Relaxed point defects in ZrGaPt (Pnma)

Each is one defect in a periodic cell, named by the atoms that it adds and removes. Nearby atoms may have rearranged, and its site needn't be the most stable one. Unless it was free, the lattice is the bulk crystal's, which may come from another functional.

One interstitial H atom (Ga8HPt8Zr8), relaxed in r2SCAN with the lattice free:
25
Lattice="13.3572 0 0.004 20.0359 4.2009 0.006 20.0378 0 7.5631" pbc="T T T"
Ga 14.468 1.043 0.586
Ga 7.789 1.064 0.584
Pt 11.802 1.056 0.665
Pt 18.48 1.051 0.667
Zr 23.31 3.154 1.449
Zr 29.98 3.154 1.453
Zr 26.653 3.154 2.182
Zr 33.326 3.154 2.263
Pt 15.137 1.047 3.04
Pt 21.816 1.06 3.042
Ga 24.456 1.046 3.118
Ga 17.777 1.061 3.116
H 26.505 3.154 4.269
Ga 28.895 3.154 4.362
Pt 31.559 3.154 4.438
Ga 35.562 3.154 4.375
Pt 38.151 3.154 4.474
Zr 26.745 1.029 5.242
Zr 20.066 1.078 5.24
Zr 30.068 1.041 6.056
Zr 23.39 1.066 6.054
Pt 34.882 3.154 6.836
Pt 41.576 3.154 6.827
Ga 38.922 3.154 6.927
Ga 45.57 3.154 6.895
